Relaxed crystal structures

SrLaCoFeO6 (F-43m), relaxed in r2SCAN+U:
{"group": "F-43m", "cell": {"a": 7.685}, "sites": [["Sr", "4a", 0, 0, 0], ["La", "4b", 0.5, 0.5, 0.5], ["Co", "4c", 0.25, 0.25, 0.25], ["Fe", "4d", 0.75, 0.75, 0.75], ["O", "24g", 0.0035, 0.25, 0.25]]}

SrLaCoFeO6 (R3), relaxed in r2SCAN+U:
{"group": "R3", "cell": {"a": 5.46, "c": 13.252}, "sites": [["Sr", "3a", 0, 0, 0.25], ["La", "3a", 0, 0, 0.7504], ["Co", "3a", 0, 0, 0.0001], ["Fe", "3a", 0, 0, 0.5002], ["O", "9b", 0.4693, 0.0054, 0.2507], ["O", "9b", 0.5403, 0.9952, 0.7489]]}

Sr3LaCo2Fe2O12 (R3), relaxed in r2SCAN+U:
{"group": "R3", "cell": {"a": 5.429, "c": 26.546}, "sites": [["Sr", "3a", 0, 0, 0.126], ["Sr", "3a", 0, 0, 0.8752], ["Sr", "3a", 0, 0, 0.6237], ["La", "3a", 0, 0, 0.3742], ["Co", "3a", 0, 0, -0.0004], ["Co", "3a", 0, 0, 0.5002], ["Fe", "3a", 0, 0, 0.249], ["Fe", "3a", 0, 0, 0.7505], ["O", "9b", 0.515, 0.995, 0.1232], ["O", "9b", 0.4836, 0.0003, 0.8749], ["O", "9b", 0.5207, 1.0042, 0.6266], ["O", "9b", 0.475, 0.0007, 0.3747]]}

SrLaCoFeO6 (R3), relaxed in r2SCAN:
{"group": "R3", "cell": {"a": 5.434, "c": 13.222}, "sites": [["Sr", "3a", 0, 0, 0.25], ["La", "3a", 0, 0, 0.7506], ["Co", "3a", 0, 0, 0.0003], ["Fe", "3a", 0, 0, 0.5004], ["O", "9b", 0.4741, 0.0052, 0.2507], ["O", "9b", 0.5346, 0.9954, 0.7491]]}
